Relaxed structures from a DFT study of these cases:
- Pt (Fm-3m)
- pseudomorphic Pt on Zn(0001)

They can include metastable forms and reference structures, such as a clean host or a free molecule. Learned potentials proposed many of the starting structures, and made any amorphous part.

Whole layers (PtZn8), relaxed in r2SCAN+rVV10 with the first 2 atoms held:
9
Lattice="2.5944 0 0 1.2972 2.2468 0 0 0 39.1" pbc="T T F"
Zn 0 0 2
Zn 2.594 1.498 4.44
Zn 0 0 6.831
Zn 2.594 1.498 9.255
Zn 2.594 0.001 11.727
Zn 2.594 1.5 14.21
Zn 2.594 0.004 16.656
Zn 2.594 1.502 18.99
Pt 2.594 0.005 21.197

Whole layers (PtZn8), relaxed in r2SCAN+rVV10 with the first 2 atoms held:
9
Lattice="2.5944 0 0 1.2972 2.2468 0 0 0 39.1" pbc="T T F"
Zn 0 0 2
Zn 2.594 1.498 4.44
Zn 2.594 0.001 6.832
Zn 2.594 1.499 9.257
Zn 2.594 0.001 11.73
Zn 2.594 1.499 14.213
Zn 0 0 16.653
Zn 2.594 1.498 18.971
Pt 1.297 0.748 21.183

Whole layers (PtZn8), relaxed in PBEsol with the first 2 atoms held:
9
Lattice="2.5966 0 0 1.2983 2.2487 0 0 0 39.1332" pbc="T T F"
Zn 0 0 2.002
Zn 2.597 1.499 4.444
Zn 2.597 0.001 6.837
Zn 2.597 1.501 9.262
Zn 2.597 0.002 11.726
Zn 2.597 1.502 14.197
Zn 2.597 0.003 16.637
Zn 2.597 1.503 18.968
Pt 1.298 0.753 21.177

Whole layers (PtZn8), relaxed in rev-vdW-DF2 with the first 2 atoms held:
9
Lattice="2.6269 0 0 1.3135 2.275 0 0 0 39.5899" pbc="T T F"
Zn 0 0 2.025
Zn 2.627 1.517 4.496
Zn 1.313 2.274 6.972
Zn 2.627 1.515 9.496
Zn 1.313 2.273 12.037
Zn 2.627 1.514 14.594
Zn 1.313 2.273 17.139
Zn 2.627 1.516 19.563
Pt 1.313 0.758 21.796

Whole layers (PtZn8), relaxed in RPBE with the first 2 atoms held:
9
Lattice="2.6765 0 0 1.3383 2.3179 0 0 0 40.3375" pbc="T T F"
Zn 0 0 2.063
Zn 2.677 1.545 4.581
Zn 1.338 2.317 7.11
Zn 2.677 1.544 9.688
Zn 1.338 2.313 12.286
Zn 2.677 1.546 14.902
Zn 1.338 2.316 17.501
Zn 2.676 1.542 19.959
Pt 1.338 0.769 22.193

Whole layers (Pt2Zn8), relaxed in r2SCAN+rVV10 with the first 2 atoms held:
10
Lattice="2.5944 0 0 1.2972 2.2468 0 0 0 39.1" pbc="T T F"
Zn 0 0 2
Zn 2.594 1.498 4.44
Zn 0 0 6.825
Zn 2.594 1.499 9.246
Zn 2.594 0.001 11.726
Zn 2.594 1.5 14.196
Zn 2.594 0.002 16.599
Zn 2.594 1.5 18.914
Pt 1.297 0.752 21.108
Pt 2.594 1.499 23.637

Whole layers (Pt2Zn8), relaxed in r2SCAN+rVV10 with the first 2 atoms held:
10
Lattice="2.5944 0 0 1.2972 2.2468 0 0 0 39.1" pbc="T T F"
Zn 0 0 2
Zn 2.594 1.498 4.44
Zn 1.297 2.244 6.826
Zn 2.594 1.492 9.248
Zn 1.297 2.238 11.729
Zn 2.594 1.486 14.203
Zn 1.297 2.231 16.608
Zn 2.594 1.479 18.92
Pt 1.297 0.729 21.11
Pt 1.297 2.226 23.634

Whole layers (Pt2Zn8), relaxed in PBEsol with the first 2 atoms held:
10
Lattice="2.5966 0 0 1.2983 2.2487 0 0 0 39.1332" pbc="T T F"
Zn 0 0 2.002
Zn 2.597 1.499 4.444
Zn 2.597 0.002 6.831
Zn 2.597 1.503 9.252
Zn 2.597 0.006 11.72
Zn 2.597 1.507 14.187
Zn 2.597 0.01 16.602
Zn 2.597 1.512 18.924
Pt 1.298 0.763 21.118
Pt 2.597 0.015 23.609

Whole layers (Pt2Zn8), relaxed in rev-vdW-DF2 with the first 2 atoms held:
10
Lattice="2.6269 0 0 1.3135 2.275 0 0 0 39.5899" pbc="T T F"
Zn 0 0 2.025
Zn 2.627 1.517 4.496
Zn 2.627 0.001 6.963
Zn 2.627 1.518 9.473
Zn 2.627 0.002 12.019
Zn 2.627 1.519 14.58
Zn 2.627 0.004 17.093
Zn 2.627 1.522 19.489
Pt 1.313 0.764 21.701
Pt 2.627 0.006 24.213

Whole layers (Pt2Zn8), relaxed in RPBE with the first 2 atoms held:
10
Lattice="2.6765 0 0 1.3383 2.3179 0 0 0 40.3375" pbc="T T F"
Zn 0 0 2.063
Zn 2.677 1.545 4.581
Zn 1.339 2.317 7.1
Zn 2.677 1.544 9.665
Zn 1.339 2.317 12.267
Zn 2.677 1.546 14.887
Zn 2.677 0.002 17.455
Zn 2.677 1.55 19.901
Pt 1.338 0.778 22.115
Pt 2.676 0.01 24.635

Whole layers (Pt3Zn8), relaxed in r2SCAN+rVV10 with the first 2 atoms held:
11
Lattice="2.5944 0 0 1.2972 2.2468 0 0 0 39.1" pbc="T T F"
Zn 0 0 2
Zn 2.594 1.498 4.44
Zn 0 0 6.828
Zn 2.594 1.496 9.253
Zn 1.297 2.246 11.735
Zn 2.594 1.492 14.215
Zn 1.297 2.243 16.638
Zn 2.594 1.458 18.97
Pt 1.297 0.682 21.198
Pt 2.594 0.73 23.714
Pt 1.297 0.813 26.194

Whole layers (Pt3Zn8), relaxed in r2SCAN+rVV10 with the first 2 atoms held:
11
Lattice="2.5944 0 0 1.2972 2.2468 0 0 0 39.1" pbc="T T F"
Zn 0 0 2
Zn 2.594 1.498 4.44
Zn 1.297 2.245 6.835
Zn 2.594 1.495 9.269
Zn 1.297 2.242 11.753
Zn 2.594 1.491 14.232
Zn 1.297 2.239 16.663
Zn 2.594 1.488 19.042
Pt 1.297 0.738 21.307
Pt 1.297 0.735 23.946
Pt 1.297 0.731 26.584

Whole layers (Pt3Zn8), relaxed in PBEsol with the first 2 atoms held:
11
Lattice="2.5966 0 0 1.2983 2.2487 0 0 0 39.1332" pbc="T T F"
Zn 0 0 2.002
Zn 2.597 1.499 4.444
Zn 2.597 0.006 6.838
Zn 2.597 1.511 9.268
Zn 2.597 0.018 11.74
Zn 2.597 1.524 14.209
Zn 2.597 0.031 16.639
Zn 2.597 1.536 19.023
Pt 1.298 0.793 21.28
Pt 1.298 0.809 23.913
Pt 1.298 0.821 26.544

Whole layers (Pt3Zn8), relaxed in rev-vdW-DF2 with the first 2 atoms held:
11
Lattice="2.6269 0 0 1.3135 2.275 0 0 0 39.5899" pbc="T T F"
Zn 0 0 2.025
Zn 2.627 1.517 4.496
Zn 2.627 0.003 6.97
Zn 2.627 1.522 9.49
Zn 2.627 0.009 12.036
Zn 2.627 1.529 14.589
Zn 2.627 0.016 17.107
Zn 2.627 1.536 19.57
Pt 1.313 0.781 21.852
Pt 1.313 0.794 24.509
Pt 1.313 0.805 27.16

Whole layers (Pt3Zn8), relaxed in RPBE with the first 2 atoms held:
11
Lattice="2.6765 0 0 1.3383 2.3179 0 0 0 40.3375" pbc="T T F"
Zn 0 0 2.063
Zn 2.677 1.545 4.581
Zn 0 0 7.108
Zn 2.676 1.546 9.683
Zn 2.677 0.001 12.284
Zn 2.677 1.548 14.896
Zn 2.677 0.005 17.467
Zn 2.677 1.554 19.982
Pt 1.338 0.782 22.271
Pt 1.338 0.788 24.956
Pt 1.338 0.792 27.63

Whole layers (PtZn8), relaxed in r2SCAN+rVV10 with the first 2 atoms held:
9
Lattice="2.5944 0 0 1.2972 2.2468 0 0 0 39.1" pbc="T T F"
Zn 0 0 2
Zn 2.594 1.498 4.44
Zn 1.297 2.246 6.836
Zn 2.594 1.495 9.286
Zn 1.297 2.245 11.783
Zn 2.594 1.497 14.261
Zn 0 0 16.656
Pt 2.594 1.498 18.949
Zn 0 0 21.287

Whole layers (PtZn8), relaxed in r2SCAN+rVV10 with the first 2 atoms held:
9
Lattice="2.5944 0 0 1.2972 2.2468 0 0 0 39.1" pbc="T T F"
Zn 0 0 2
Zn 2.594 1.498 4.44
Zn 1.297 2.246 6.838
Zn 2.594 1.495 9.293
Zn 1.297 2.243 11.792
Zn 2.594 1.493 14.276
Zn 1.297 2.241 16.675
Pt 2.594 1.491 18.965
Zn 1.297 0.742 21.297

Whole layers (PtZn8), relaxed in PBEsol with the first 2 atoms held:
9
Lattice="2.5966 0 0 1.2983 2.2487 0 0 0 39.1332" pbc="T T F"
Zn 0 0 2.002
Zn 2.597 1.499 4.444
Zn 1.298 2.248 6.843
Zn 2.597 1.498 9.294
Zn 1.298 2.247 11.78
Zn 2.597 1.496 14.253
Zn 1.298 2.245 16.65
Pt 2.597 1.495 18.939
Zn 1.298 2.245 21.266

Whole layers (PtZn8), relaxed in rev-vdW-DF2 with the first 2 atoms held:
9
Lattice="2.6269 0 0 1.3135 2.275 0 0 0 39.5899" pbc="T T F"
Zn 0 0 2.025
Zn 2.627 1.517 4.496
Zn 2.627 0.002 6.965
Zn 2.627 1.521 9.492
Zn 2.627 0.006 12.066
Zn 2.627 1.524 14.619
Zn 2.627 0.008 17.094
Pt 2.627 1.525 19.413
Zn 2.627 0.009 21.773

Whole layers (PtZn8), relaxed in RPBE with the first 2 atoms held:
9
Lattice="2.6765 0 0 1.3383 2.3179 0 0 0 40.3375" pbc="T T F"
Zn 0 0 2.063
Zn 2.677 1.545 4.581
Zn 1.338 2.317 7.101
Zn 2.676 1.544 9.68
Zn 1.337 2.315 12.319
Zn 2.674 1.542 14.929
Zn 1.335 2.313 17.447
Pt 2.673 1.54 19.77
Zn 1.335 2.313 22.142
